Relaxed surfaces of Ag2InBTe4 (I-4)

Miller indices refer to the conventional cell with roughly a = 6.2 Å, c = 11.7 Å. A slab's termination, or an adsorbate's site, needn't be the most stable one. Unless it was free, the lattice is the bulk crystal's, which may come from another functional.

A (101) slab (6 Ag, 3 B, 3 In and 12 Te atoms), relaxed in r2SCAN with the first 11 atoms held:
24
Lattice="6.2855 0 0 -3.1427 6.6715 0 0 0 30.2527" pbc="T T F"
Te 1.82 6.009 11.964
Ag 3.143 3.711 12.744
Te 1.372 1.624 13.13
Ag 0 6.306 14.13
Te -1.82 4.34 15.088
In 0 2.23 15.517
Te 1.771 6.581 16.34
B 3.143 4.826 16.903
Te 1.82 3.048 17.508
Ag 3.143 0.75 18.289
Te -1.771 5.334 18.674
Te 1.024 4.357 7.326
Ag 2.98 5.876 8.112
Ag 2.862 3.05 8.953
Te 1.424 0.653 9.6
In 0.151 5.146 9.848
Te -1.327 2.903 10.793
B 0.004 1.091 11.364
Ag 0.097 3.482 19.696
Te 4.625 1.383 20.562
In 3.048 5.701 21.078
B 2.794 1.546 21.722
Te 1.688 3.414 22.05
Te -1.115 6.467 22.768

A (100) slab (8 Ag, 4 B, 4 In and 16 Te atoms), relaxed in r2SCAN with the first 12 atoms held:
32
Lattice="6.2855 0 0 0 11.7698 0 0 0 27.3701" pbc="T T F"
In 3.143 0 12.114
B 0 2.942 12.114
Ag 3.143 5.885 12.114
Ag 0 8.827 12.114
Te 1.372 4.225 13.437
Te 4.962 1.659 13.485
Te 4.466 7.544 13.885
Te 1.771 10.11 13.933
Ag 0 0 15.256
Ag 3.143 2.942 15.256
In 0 5.885 15.256
B 3.143 8.827 15.256
Te 3.684 0.79 7.159
Te 1.934 10.472 7.829
Ag 5.78 0.362 8.904
In 1.548 4.65 8.973
Ag 3.657 2.52 9.277
B 2.78 9.342 9.471
Te 1.708 7.594 10.188
Te 4.609 10.106 10.392
Te 1.248 1.612 10.717
Te 5.147 4.331 10.702
Te 1.895 7.497 16.653
Te 4.281 10.216 16.668
Te 4.819 4.221 16.978
Te 1.435 1.709 17.182
B 0.363 3.458 17.899
Ag 5.771 8.405 18.093
In 1.595 10.535 18.397
Ag 3.648 6.247 18.466
Te 1.209 4.587 19.541
Te 5.744 6.675 20.211

A (101) slab (6 Ag, 3 B, 3 In and 12 Te atoms), relaxed in r2SCAN with the first 10 atoms held:
24
Lattice="6.2855 0 0 -3.1427 6.6715 0 0 0 30.0754" pbc="T T F"
Ag 3.143 2.596 11.787
Te 1.323 0.63 12.744
In 0 5.191 13.173
Te 4.914 2.87 13.996
B 0 1.115 14.559
Te 1.82 6.009 15.164
Ag 3.143 3.711 15.945
Te 1.372 1.624 16.33
Ag 0 6.306 17.331
Te -1.82 4.34 18.289
Te 1.294 3.511 7.229
Te -1.37 5.648 8.203
In 2.813 1.535 8.371
B 0.043 4.059 9.017
Te 5.084 2.228 9.773
Ag -2.918 6.558 10.266
Te 1.386 4.637 10.79
In -0.003 2.231 18.724
Te 1.766 6.548 19.48
B 3.161 4.818 20.123
Te 1.949 2.925 20.672
Ag 2.83 0.268 21.15
Ag -0.087 4.088 21.865
Te -2.314 5.432 22.163

A (110) slab (6 Ag, 3 B, 3 In and 12 Te atoms), relaxed in r2SCAN with the first 8 atoms held:
24
Lattice="7.3747 0 0 -2.0176 7.0933 0 0 0 25.8623" pbc="T T F"
Te 4.194 2.799 11.644
Ag 3.687 0 11.679
B -1.009 3.547 11.679
Te -0.884 5.841 11.713
Te -0.006 2.746 13.585
Ag 0 0 13.901
In 2.679 3.547 13.901
Te 2.714 6.348 14.218
Te 3.638 2.195 6.854
Te -0.641 6.383 7.174
B 3.307 0.271 7.776
Ag 5.754 3.647 7.879
Te 2.59 6.231 9.146
Ag 2.917 3.417 9.23
In 7.287 0.011 9.469
Te 0.131 2.802 9.84
Te 3.854 2.284 16.129
Te -0.511 6.254 16.079
B 1.628 7.087 16.112
Ag -0.727 3.329 16.334
In 7.088 0.518 17.711
Ag 2.095 3.624 17.692
Te 2.578 6.357 18.038
Te -0.102 2.847 19.032

A (102) slab (10 Ag, 5 B, 5 In and 20 Te atoms), relaxed in r2SCAN with the first 8 atoms held:
40
Lattice="6.2855 0 0 0 17.2208 0 0 0 23.5727" pbc="T T F"
Te 4.515 5.944 11.496
Ag 0 3.739 11.803
Ag 0 8.044 11.803
Te 4.962 10.471 11.804
B 0 12.349 11.803
Te 4.914 14.192 11.835
In 0 16.655 11.803
Te 4.466 1.569 12.077
Te 4.454 10.449 7.067
Te 4.891 1.539 7.28
Te 4.626 15.27 7.261
Te 4.255 6.055 7.74
Ag 5.454 12.8 8.028
Ag 5.86 8.358 8.111
B 5.768 16.898 8.066
In 5.881 3.895 8.339
Te 1.299 16.775 9.307
In 3.238 10.384 9.507
Ag 3.231 1.587 9.567
Ag 3.254 14.365 9.552
B 3.088 6.059 9.684
Te 1.78 7.912 9.71
Te 1.914 4.064 9.777
Te 1.247 12.418 9.856
Te 1.409 12.471 13.613
In 3.09 5.675 13.941
B 3.129 1.417 14.002
Te 1.714 3.264 13.992
Ag 3.173 10.344 13.966
Te 1.856 16.714 13.95
Te 1.402 8.005 14.196
Ag 3.708 14.563 14.298
B 5.894 7.87 15.398
Ag 5.755 3.507 15.502
In 5.734 12.158 15.524
Ag 5.811 16.395 15.519
Te 4.186 1.369 15.96
Te 4.904 6.036 16.109
Te 4.81 9.59 16.215
Te 4.64 14.209 16.849
